Relaxed structures from a DFT study of these cases:
- an O vacancy with 2 La in place of 2 Hf beside it near the interface of monoclinic HfO2(001) on amorphous SiO2
- an O vacancy near the interface of monoclinic HfO2(001) on amorphous SiO2

They can include metastable forms and reference structures, such as a clean host or a free molecule. Learned potentials proposed many of the starting structures, and made any amorphous part.

A periodic cell (Hf48La2O177Si39, charge +1, net moment 1 μB), relaxed in HSE06:
266
Lattice="11.4649 0 0 0.1224 11.5557 0 0 0 26.6217" pbc="T T T"
O 0.542 4.045 0.048
O 10.516 1.793 0.103
O 2.898 8.609 0.101
O 7.959 8.795 0.092
O 3.468 11.293 0.086
O 1.195 6.706 0.226
O 6.177 4.118 0.298
O 2.804 2.267 0.502
O 9.654 5.272 0.508
O 0.608 9.28 0.515
O 7.473 0.225 0.609
Hf 5.709 11.367 0.65
O 5.469 6.985 0.751
Hf 3.562 6.75 0.956
Hf 10.017 8.982 0.967
Hf 0.805 2.199 1.21
Hf 7.778 4.456 1.233
Hf 9.14 0.754 1.395
Hf 4.741 3.16 1.37
Hf 2.421 10.068 1.549
Hf 0.139 5.552 1.575
Hf 6.835 7.966 1.66
O 1.215 0.284 1.782
O 8.326 2.652 1.809
O 3.634 4.868 1.764
O 5.865 9.704 1.883
O 10.648 7.324 2.011
O 5.483 1.421 2.355
O 7.756 6.138 2.446
O 10.141 10.659 2.4
O 0.917 3.745 2.534
O 3.293 8.323 2.575
O 10.838 1.711 2.732
O 8.628 8.637 2.718
O 6.317 3.989 2.811
O 1.683 6.234 2.83
O 3.864 10.924 2.787
O 3.539 2.809 3.206
O 10.328 5.079 3.215
O 8.15 0.52 3.272
O 1.252 9.698 3.265
O 5.897 7.549 3.478
Hf 0.345 11.517 3.643
Hf 7.153 2.254 3.663
Hf 2.633 4.579 3.681
Hf 9.508 6.935 3.7
Hf 4.847 9.312 3.738
Hf 3.977 1.019 4.01
Hf 10.87 3.318 4.135
Hf 6.328 5.658 4.146
Hf 1.776 7.899 4.126
Hf 8.677 10.27 4.09
O 1.947 0.726 4.425
O 8.866 2.997 4.498
O 4.331 5.361 4.469
O 6.666 9.989 4.464
O 11.237 7.513 4.587
O 5.867 1.277 5.027
O 10.553 10.519 5.049
O 1.309 3.598 5.089
O 8.216 5.903 5.092
O 3.649 8.214 5.16
O 11.166 1.433 5.333
O 6.609 3.74 5.362
O 2.078 6.038 5.419
O 8.968 8.357 5.377
O 4.383 10.676 5.355
O 3.6 2.019 5.866
O 10.502 4.372 5.933
O 1.375 8.958 5.922
O 8.289 11.282 5.914
O 5.965 6.572 6.032
Hf 1.609 1.694 6.27
Hf 8.487 4.025 6.308
Hf 3.948 6.325 6.348
Hf 10.868 8.594 6.345
Hf 6.292 10.934 6.283
Hf 9.912 0.393 6.698
Hf 5.322 2.701 6.683
Hf 3.12 9.62 6.746
Hf 0.775 5.019 6.762
Hf 7.698 7.337 6.767
O 8.999 2.221 7.135
O 4.364 4.486 7.111
O 6.739 9.119 7.125
O 2.177 11.42 7.105
O 11.37 6.839 7.274
O 6.211 1.017 7.663
O 1.651 3.32 7.687
O 8.565 5.643 7.72
O 10.884 10.26 7.65
O 3.985 7.922 7.765
O 0.122 1.249 7.941
O 4.792 10.476 7.928
O 7.024 3.592 7.957
O 2.454 5.864 8.04
O 9.377 8.16 8.043
O 8.821 0.064 8.507
O 4.223 2.352 8.476
O 1.953 9.212 8.534
O 11.155 4.658 8.603
O 6.66 7.035 8.656
Hf 7.912 1.86 8.887
Hf 3.349 4.138 8.927
Hf 1.097 11.076 8.899
Hf 5.672 8.812 8.952
Hf 10.256 6.468 9.055
Hf 4.718 0.549 9.296
Hf 0.139 2.83 9.345
Hf 7.133 5.195 9.344
Hf 9.358 9.817 9.332
Hf 2.464 7.451 9.39
O 5.11 4.895 9.777
O 7.402 9.516 9.759
O 2.888 11.547 9.788
O 9.617 2.408 9.889
O 0.508 6.968 10.059
O 11.219 10.055 10.219
O 6.624 0.866 10.274
O 2 3.17 10.266
O 8.997 5.307 10.272
O 4.341 7.732 10.375
O 0.393 0.928 10.503
O 7.327 3.335 10.511
O 5.203 10.258 10.518
O 2.844 5.589 10.64
O 9.614 7.911 10.78
O 4.416 1.714 10.985
O 1.918 8.93 10.995
O 8.95 10.969 11.128
O 11.251 3.758 11.281
O 6.776 6.201 11.415
Hf 4.792 5.957 11.528
Hf 9.204 3.681 11.551
Hf 7.03 10.584 11.574
Hf 11.443 8.324 11.725
Hf 10.562 0.056 11.824
La 2.372 1.177 11.764
Hf 6.125 2.307 11.804
Hf 1.536 4.571 11.876
La 3.861 9.389 12.182
O 5.049 4.072 12.441
Hf 8.301 7.175 12.434
O 7.326 8.874 12.471
O 1.787 7.459 12.618
O 10.985 9.923 12.734
O 7.204 0.794 12.908
O 9.646 1.689 12.86
O 2.496 3.116 12.948
O 7.669 3.19 13.042
O 9.406 5.108 12.953
O 5.305 10.998 13.014
O 4.35 7.409 13.139
O 0.604 0.542 13.272
O 3.189 5.322 13.29
O 10.419 7.291 13.277
O 0.558 5.252 13.427
O 4.767 1.985 13.561
Si 3.933 3.599 13.567
Si 8.246 1.811 13.677
Si 2.884 6.866 13.666
Si 10.578 5.752 13.871
Si 4.951 0.487 14.223
O 1.64 9.8 14.24
O 7.928 6.858 14.367
Si 0.637 11.124 14.54
O 3.504 0.055 14.786
O 3.976 3.761 15.135
O 2.518 7.423 15.137
O 10.637 10.77 15.135
O 8.134 1.772 15.296
O 10.466 5.331 15.435
O 5.937 0.491 15.473
Si 1.836 8.835 15.568
O 9.177 8.673 15.737
O 1.236 0.259 15.848
Si 8.155 7.415 15.85
O 0.364 8.691 16.176
Si 10.43 9.545 16.182
Si 2.854 11.324 16.198
Si 6.847 1.544 16.304
O 6.752 7.845 16.485
O 2.831 9.72 16.494
O 6.032 2.93 16.559
Si 4.64 3.776 16.591
O 4.805 5.341 16.906
Si 10.182 5.61 17.016
O 8.776 6.393 16.962
O 3.41 0.546 17.41
O 3.536 3.152 17.584
O 11.407 6.511 17.564
O 10.193 10.122 17.64
O 7.19 0.862 17.718
O 4.534 7.865 17.721
Si 6.077 8.382 17.835
O 6.411 9.952 17.846
O 2.51 6.163 18.027
Si 4.107 6.321 17.997
O 10.094 4.389 18.108
Si 3.078 1.824 18.363
O 1.511 1.798 18.703
Si 1.067 6.382 18.716
Si 7.043 11.151 18.726
O 6.608 7.758 19.245
Si 10.051 10.604 19.159
O 10.797 0.386 19.346
O 4.773 5.853 19.387
O 8.466 10.819 19.429
Si 10.71 4.292 19.641
O 0.632 5.136 19.646
O 1.126 7.728 19.577
O 3.97 1.737 19.679
O 5.915 11.392 19.845
Si 0.414 1.459 19.855
O 11.037 2.797 20.112
Si 6.062 6.504 20.111
O 10.679 9.478 20.133
O 7.264 5.452 20.277
O 1.823 10.055 20.466
Si 0.673 8.904 20.552
Si 4.8 0.787 20.677
O 9.713 4.877 20.769
O 1.201 0.939 21.183
O 5.81 1.716 21.502
Si 8.273 5.006 21.463
O 3.802 11.519 21.534
O 5.492 6.871 21.585
Si 2.208 11.18 21.582
O 5.223 4.207 21.992
O 7.739 3.577 22.071
O 0.587 8.405 22.088
Si 6.243 3.001 22.353
Si 5.045 5.699 22.61
O 8.276 6.162 22.622
O 1.734 10.562 23.023
O 3.551 5.815 23.139
Si 0.776 9.284 23.429
O 6.08 2.464 23.882
O 6.027 5.79 23.889
Si 7.419 6.573 23.954
O 10.806 9.765 23.966
O 7.144 8.134 24.226
O 10.158 0.653 24.328
O 11.231 2.948 24.415
O 1.733 4.597 24.356
O 8.306 10.373 24.488
O 3.557 1.396 24.578
Si 3.227 5.126 24.574
O 1.371 8.366 24.611
O 10.759 5.478 24.75
Si 9.83 10.723 24.8
Si 4.834 2.397 24.887
O 4.163 3.852 24.942
Si 0.35 4.312 25.058
Si 11.11 1.573 25.202
O 8.197 5.998 25.254
Si 7.299 9.369 25.274
O 1.151 1.051 25.671
O 3.44 6.163 25.733
O 5.969 10.152 25.701
Si 9.72 6.184 25.756
Si 2.789 1.064 25.968
O 10.176 7.687 26.011
Si 1.4 8.181 26.205
O 5.237 1.79 26.356
O 9.987 10.726 26.42

A periodic cell (Hf48La2O177Si39), relaxed in HSE06:
266
Lattice="11.4649 0 0 0.1224 11.5557 0 0 0 26.6217" pbc="T T T"
O 10.519 1.805 0.115
O 0.536 4.065 0.06
O 2.899 8.632 0.09
O 7.96 8.818 0.112
O 3.471 11.31 0.102
O 1.207 6.723 0.227
O 6.176 4.144 0.307
O 2.79 2.289 0.489
O 9.639 5.288 0.522
O 0.605 9.29 0.51
O 7.473 0.25 0.607
O 5.488 7.023 0.73
Hf 5.707 11.388 0.675
Hf 3.586 6.777 0.936
Hf 10.017 8.996 0.984
Hf 0.803 2.213 1.231
Hf 7.77 4.476 1.258
Hf 9.135 0.772 1.412
Hf 4.732 3.181 1.374
Hf 0.14 5.573 1.594
Hf 2.413 10.073 1.563
Hf 6.836 7.986 1.69
O 1.22 0.301 1.797
O 8.326 2.672 1.827
O 3.641 4.909 1.767
O 5.87 9.727 1.902
O 10.657 7.347 2.035
O 5.472 1.435 2.35
O 10.133 10.672 2.404
O 0.907 3.762 2.54
O 7.745 6.155 2.467
O 3.285 8.325 2.575
O 8.63 8.646 2.738
O 10.838 1.721 2.75
O 6.305 3.998 2.824
O 3.855 10.923 2.796
O 1.661 6.235 2.873
O 3.501 2.814 3.154
O 10.312 5.093 3.211
O 8.138 0.533 3.273
O 1.233 9.698 3.262
O 5.872 7.556 3.482
Hf 7.16 2.277 3.683
Hf 2.634 4.591 3.703
Hf 9.512 6.95 3.732
Hf 0.345 11.53 3.667
Hf 4.836 9.327 3.767
Hf 3.967 1.041 3.998
Hf 8.672 10.289 4.113
Hf 10.876 3.344 4.157
Hf 6.316 5.672 4.177
Hf 1.776 7.912 4.157
O 1.946 0.707 4.448
O 8.873 3 4.524
O 4.326 5.341 4.511
O 6.661 9.996 4.479
O 11.24 7.496 4.644
O 5.856 1.297 5.02
O 1.307 3.635 5.087
O 8.209 5.93 5.109
O 10.546 10.549 5.064
O 3.641 8.236 5.177
O 11.178 1.463 5.358
O 6.622 3.758 5.368
O 8.977 8.384 5.396
O 4.386 10.703 5.374
O 2.09 6.074 5.473
O 3.58 2.112 5.765
O 10.501 4.432 5.919
O 1.364 9.023 5.912
O 8.276 11.324 5.907
O 5.955 6.592 6.045
Hf 1.621 1.713 6.297
Hf 8.497 4.035 6.335
Hf 6.286 10.96 6.299
Hf 3.943 6.319 6.421
Hf 10.874 8.611 6.391
Hf 9.908 0.413 6.732
Hf 5.293 2.716 6.662
Hf 0.786 5.039 6.807
Hf 7.69 7.364 6.79
Hf 3.105 9.633 6.782
O 6.727 9.149 7.123
O 9.002 2.245 7.174
O 4.391 4.492 7.167
O 2.247 11.48 7.186
O 11.46 6.913 7.397
O 6.187 1.055 7.675
O 1.59 3.322 7.67
O 8.573 5.665 7.739
O 10.874 10.275 7.674
O 3.978 7.938 7.783
O 0.11 1.222 7.953
O 7.018 3.603 7.965
O 9.371 8.169 8.047
O 4.789 10.524 7.974
O 2.477 5.82 8.133
O 4.049 2.262 8.292
O 8.758 0.064 8.493
O 11.052 4.655 8.533
O 1.964 9.243 8.524
O 6.659 7.064 8.651
Hf 7.845 1.863 8.917
Hf 3.412 4.08 9.032
Hf 5.687 8.864 8.974
Hf 1.15 11.114 8.975
Hf 10.244 6.467 9.088
Hf 4.662 0.615 9.32
Hf 0.046 2.854 9.315
Hf 9.377 9.846 9.348
Hf 7.147 5.214 9.352
Hf 2.49 7.481 9.475
O 5.147 4.936 9.773
O 7.414 9.516 9.767
O 9.542 2.382 9.885
O 2.794 0.039 9.994
O 1.831 3.411 10.229
O 11.233 10.151 10.223
O 8.982 5.344 10.32
O 0.53 6.599 10.299
O 6.47 0.927 10.351
O 4.39 7.826 10.355
O 0.404 1.018 10.508
O 7.272 3.35 10.536
O 5.213 10.315 10.58
O 4.322 2.323 10.699
O 2.965 5.671 10.745
O 9.761 7.917 10.717
O 1.904 8.728 11.042
O 8.947 11.038 11.1
O 11.096 3.823 11.179
O 6.832 6.241 11.366
Hf 4.862 6.068 11.482
Hf 9.106 3.62 11.57
Hf 7.054 10.523 11.636
Hf 1.213 4.962 11.701
Hf 10.591 0.03 11.8
La 2.36 1.603 11.793
Hf 11.53 8.258 11.811
Hf 5.945 2.348 11.865
La 3.714 9.503 12.124
Hf 8.423 7.093 12.388
O 7.63 8.838 12.399
O 4.96 4.32 12.688
O 10.967 9.883 12.731
O 9.565 1.71 12.802
O 2.503 3.632 12.816
O 1.565 6.917 12.831
O 7.14 0.724 12.923
O 9.239 5.013 13.026
O 4.116 7.334 13.025
O 4.575 1.252 13.072
O 7.509 3.13 13.073
O 0.622 0.658 13.195
O 10.466 7.096 13.227
O 5.615 10.389 13.256
O 0.342 4.797 13.482
Si 8.174 1.762 13.653
Si 3.727 4.094 13.75
Si 10.496 5.562 13.909
Si 2.789 6.862 13.87
Si 5.064 0.108 14.145
O 1.567 9.976 14.286
O 3.184 5.433 14.437
O 8.047 6.933 14.358
Si 0.726 11.393 14.558
O 3.842 11.123 14.894
O 4.189 3.183 14.987
O 2.503 7.735 15.189
O 10.731 11.081 15.183
O 8.174 1.733 15.28
O 5.935 0.571 15.399
O 10.36 5.296 15.503
Si 1.637 8.998 15.608
O 8.977 9.086 15.555
O 1.497 0.591 15.696
Si 8.223 7.647 15.767
O 0.108 8.729 16.003
Si 10.322 9.776 16.072
Si 2.929 11.323 16.215
Si 6.889 1.503 16.285
O 6.776 7.843 16.426
Si 4.669 3.599 16.486
O 6.115 2.881 16.673
O 4.737 5.2 16.667
O 2.427 9.86 16.726
Si 10.249 5.796 17.035
O 9.045 6.863 16.953
O 3.539 0.518 17.418
O 3.522 3.102 17.511
O 0.168 6.505 17.481
O 4.576 7.733 17.644
O 10.154 10.252 17.579
O 7.242 0.753 17.667
Si 6.093 8.317 17.789
Si 4.202 6.163 17.864
O 6.363 9.897 17.864
O 2.629 6.032 18.109
O 10.017 4.653 18.197
Si 3.114 1.788 18.339
O 1.542 1.693 18.667
Si 1.189 6.378 18.72
Si 7.038 11.096 18.711
Si 10.039 10.606 19.133
O 5.01 5.631 19.159
O 6.653 7.687 19.184
O 10.758 0.395 19.402
O 8.45 10.748 19.444
O 1.253 7.749 19.552
O 3.993 1.781 19.673
Si 10.721 4.378 19.663
O 0.647 5.205 19.689
Si 0.416 1.469 19.819
O 5.911 11.402 19.818
O 11.068 2.842 19.965
Si 6.134 6.402 20.015
O 10.723 9.434 20.017
O 7.375 5.43 20.3
O 1.828 10.112 20.442
Si 0.72 8.92 20.5
Si 4.817 0.809 20.659
O 9.793 4.845 20.902
O 1.192 0.991 21.176
O 5.423 6.782 21.427
O 3.678 0.009 21.52
O 5.856 1.703 21.495
Si 8.328 5.003 21.531
Si 2.204 11.229 21.567
O 5.225 4.17 21.975
O 0.6 8.446 22.048
O 7.755 3.588 22.137
Si 6.259 2.986 22.364
Si 5.029 5.678 22.541
O 8.302 6.19 22.654
O 1.732 10.595 23.004
O 3.544 5.799 23.098
Si 0.776 9.31 23.405
O 6.013 5.834 23.812
O 6.07 2.451 23.887
O 10.802 9.788 23.939
Si 7.409 6.597 23.963
O 7.131 8.154 24.246
O 10.152 0.67 24.338
O 11.25 2.954 24.429
O 1.722 4.642 24.369
O 8.306 10.38 24.495
O 3.546 1.404 24.583
Si 3.229 5.148 24.556
O 1.362 8.393 24.598
O 10.731 5.476 24.761
Si 9.832 10.733 24.802
Si 4.821 2.406 24.891
O 4.16 3.867 24.92
Si 0.345 4.329 25.074
Si 11.113 1.58 25.216
O 8.17 6.009 25.268
Si 7.297 9.39 25.297
O 1.147 1.035 25.671
O 3.463 6.195 25.702
O 5.967 10.176 25.716
Si 9.698 6.191 25.77
Si 2.781 1.071 25.976
O 10.164 7.692 26.021
Si 1.402 8.198 26.197
O 5.227 1.814 26.361
O 9.995 10.73 26.419

A periodic cell (Hf48La2O177Si39, charge -1, net moment 1 μB), relaxed in HSE06:
266
Lattice="11.4649 0 0 0.1224 11.5557 0 0 0 26.6217" pbc="T T T"
O 10.517 1.806 0.108
O 0.528 4.068 0.056
O 2.889 8.638 0.086
O 7.954 8.823 0.109
O 3.47 11.316 0.092
O 1.194 6.725 0.22
O 6.178 4.155 0.303
O 2.782 2.294 0.487
O 9.635 5.293 0.515
O 0.596 9.295 0.509
O 7.467 0.254 0.603
O 5.476 7.036 0.724
Hf 5.699 11.397 0.692
Hf 3.576 6.786 0.946
Hf 10.009 9.001 0.989
Hf 0.796 2.217 1.232
Hf 7.77 4.479 1.26
Hf 9.128 0.775 1.413
Hf 4.736 3.192 1.384
Hf 0.135 5.576 1.597
Hf 2.408 10.081 1.562
Hf 6.831 7.986 1.692
O 1.212 0.304 1.783
O 8.325 2.673 1.819
O 3.639 4.914 1.757
O 5.875 9.733 1.899
O 10.65 7.35 2.026
O 5.471 1.435 2.345
O 10.129 10.674 2.396
O 0.906 3.764 2.535
O 7.74 6.158 2.461
O 3.283 8.333 2.566
O 10.831 1.724 2.741
O 8.625 8.648 2.735
O 6.303 3.998 2.819
O 3.86 10.932 2.779
O 1.665 6.241 2.856
O 3.514 2.828 3.16
O 10.308 5.096 3.203
O 8.134 0.536 3.269
O 1.234 9.708 3.257
O 5.867 7.561 3.474
Hf 7.16 2.281 3.691
Hf 2.63 4.6 3.708
Hf 9.508 6.955 3.737
Hf 0.338 11.538 3.668
Hf 4.834 9.336 3.766
Hf 3.965 1.046 4.005
Hf 8.667 10.291 4.121
Hf 10.872 3.347 4.16
Hf 6.316 5.677 4.182
Hf 1.771 7.917 4.158
O 1.941 0.729 4.42
O 8.871 3.005 4.514
O 4.326 5.351 4.497
O 6.657 9.995 4.477
O 11.235 7.497 4.632
O 5.857 1.308 5.017
O 1.306 3.641 5.078
O 8.21 5.937 5.101
O 10.544 10.557 5.054
O 3.637 8.248 5.163
O 11.172 1.468 5.347
O 6.625 3.769 5.362
O 8.978 8.389 5.394
O 4.383 10.717 5.355
O 2.089 6.077 5.456
O 3.579 2.1 5.776
O 10.499 4.433 5.91
O 1.357 9.011 5.903
O 8.271 11.326 5.904
O 5.954 6.605 6.034
Hf 1.612 1.712 6.295
Hf 8.495 4.037 6.343
Hf 6.277 10.965 6.307
Hf 3.94 6.331 6.418
Hf 10.871 8.606 6.399
Hf 9.901 0.416 6.738
Hf 5.294 2.728 6.673
Hf 0.785 5.037 6.811
Hf 7.687 7.369 6.802
Hf 3.098 9.638 6.781
O 6.738 9.16 7.125
O 2.203 11.464 7.128
O 8.992 2.244 7.16
O 4.395 4.511 7.151
O 11.453 6.906 7.385
O 6.188 1.055 7.671
O 1.597 3.317 7.658
O 8.564 5.662 7.728
O 10.856 10.27 7.663
O 3.98 7.944 7.766
O 0.102 1.227 7.947
O 4.785 10.526 7.947
O 7.014 3.604 7.962
O 2.471 5.824 8.116
O 9.373 8.161 8.055
O 4.085 2.306 8.305
O 8.758 0.067 8.495
O 11.053 4.646 8.521
O 1.959 9.243 8.505
O 6.652 7.067 8.642
Hf 7.844 1.868 8.93
Hf 3.402 4.102 9.033
Hf 5.677 8.877 8.98
Hf 1.14 11.115 8.969
Hf 10.251 6.458 9.101
Hf 4.665 0.629 9.331
Hf 0.066 2.849 9.331
Hf 7.138 5.218 9.357
Hf 9.371 9.846 9.36
Hf 2.49 7.487 9.484
O 2.772 0.101 9.847
O 5.145 4.921 9.786
O 7.413 9.504 9.778
O 9.545 2.394 9.871
O 1.841 3.425 10.217
O 11.229 10.138 10.221
O 8.98 5.343 10.301
O 0.522 6.585 10.295
O 4.396 7.813 10.327
O 6.502 0.938 10.356
O 0.391 1.008 10.518
O 7.279 3.364 10.537
O 5.216 10.346 10.554
O 4.326 2.251 10.73
O 2.965 5.679 10.742
O 9.754 7.91 10.733
O 1.892 8.7 11.02
O 8.952 11.03 11.108
O 11.096 3.833 11.17
O 6.833 6.255 11.361
Hf 4.856 6.089 11.493
Hf 9.108 3.621 11.565
Hf 7.042 10.543 11.64
Hf 1.236 4.924 11.712
Hf 10.6 0.02 11.817
Hf 11.537 8.251 11.814
La 2.373 1.487 11.853
Hf 5.945 2.36 11.883
La 3.691 9.551 12.148
Hf 8.413 7.115 12.392
O 7.617 8.857 12.422
O 4.947 4.341 12.703
O 10.975 9.871 12.745
O 9.56 1.74 12.783
O 2.504 3.599 12.826
O 1.557 6.915 12.841
O 7.168 0.739 12.917
O 9.234 5.034 13.005
O 4.116 7.292 13.05
O 7.512 3.156 13.084
O 4.646 1.396 13.194
O 5.6 10.464 13.248
O 0.521 0.721 13.267
O 10.455 7.11 13.255
O 0.33 4.792 13.482
Si 8.181 1.786 13.649
Si 3.712 4.089 13.761
Si 10.487 5.566 13.899
Si 2.78 6.854 13.882
Si 5.054 0.157 14.173
O 1.548 9.999 14.334
O 8.015 6.92 14.365
O 3.133 5.416 14.458
Si 0.708 11.412 14.594
O 4.175 3.214 15.027
O 3.858 11.158 14.956
O 2.503 7.746 15.197
O 10.723 11.071 15.242
O 8.185 1.76 15.282
O 5.97 0.55 15.432
O 10.336 5.276 15.494
Si 1.642 9.01 15.634
O 8.993 9.051 15.556
O 1.485 0.603 15.741
Si 8.212 7.63 15.769
O 0.121 8.722 16.06
Si 10.322 9.751 16.099
Si 6.904 1.521 16.288
Si 2.921 11.339 16.25
O 6.775 7.86 16.444
Si 4.68 3.627 16.505
O 6.125 2.898 16.682
O 4.753 5.231 16.691
O 2.437 9.867 16.758
Si 10.227 5.769 17.024
O 9.018 6.83 16.96
O 3.513 0.537 17.47
O 0.147 6.474 17.473
O 3.547 3.135 17.551
O 10.096 10.197 17.613
O 7.264 0.787 17.685
O 4.576 7.764 17.666
Si 6.096 8.342 17.802
Si 4.195 6.194 17.874
O 6.383 9.918 17.885
O 2.619 6.063 18.109
O 10.002 4.627 18.195
Si 3.108 1.826 18.364
O 1.531 1.766 18.684
Si 1.167 6.371 18.711
Si 7.043 11.132 18.722
Si 10.024 10.614 19.148
O 4.982 5.665 19.186
O 6.65 7.707 19.202
O 10.772 0.397 19.36
O 1.197 7.742 19.549
O 8.443 10.794 19.485
O 3.968 1.814 19.715
Si 10.706 4.371 19.662
O 0.641 5.186 19.678
Si 0.405 1.48 19.817
O 5.899 11.438 19.814
O 11.031 2.836 20
Si 6.123 6.423 20.027
O 10.704 9.463 20.062
O 7.357 5.439 20.301
O 1.826 10.095 20.444
Si 0.701 8.918 20.508
Si 4.802 0.826 20.671
O 9.781 4.867 20.896
O 1.178 0.977 21.168
O 5.425 6.803 21.448
O 3.669 0.003 21.521
O 5.841 1.708 21.521
Si 8.316 5.016 21.528
Si 2.195 11.221 21.562
O 5.221 4.184 21.981
O 7.749 3.598 22.135
O 0.596 8.436 22.054
Si 6.253 2.999 22.374
Si 5.024 5.691 22.552
O 8.288 6.203 22.651
O 1.721 10.592 23
O 3.537 5.811 23.102
Si 0.765 9.309 23.406
O 6.007 5.843 23.824
O 6.073 2.476 23.902
O 10.789 9.79 23.93
Si 7.402 6.61 23.966
O 7.121 8.167 24.246
O 10.15 0.672 24.331
O 11.245 2.958 24.424
O 1.714 4.649 24.365
O 8.298 10.389 24.492
O 3.549 1.417 24.582
Si 3.219 5.16 24.562
O 1.351 8.397 24.599
O 10.723 5.48 24.755
Si 9.825 10.737 24.799
Si 4.819 2.422 24.901
O 4.152 3.88 24.92
Si 0.337 4.334 25.073
Si 11.111 1.582 25.212
O 8.168 6.02 25.263
Si 7.287 9.402 25.302
O 1.146 1.037 25.655
O 3.45 6.208 25.704
O 5.959 10.188 25.717
Si 9.695 6.2 25.768
Si 2.778 1.078 25.974
O 10.158 7.701 26.012
Si 1.391 8.202 26.2
O 5.223 1.827 26.367
O 9.99 10.733 26.412
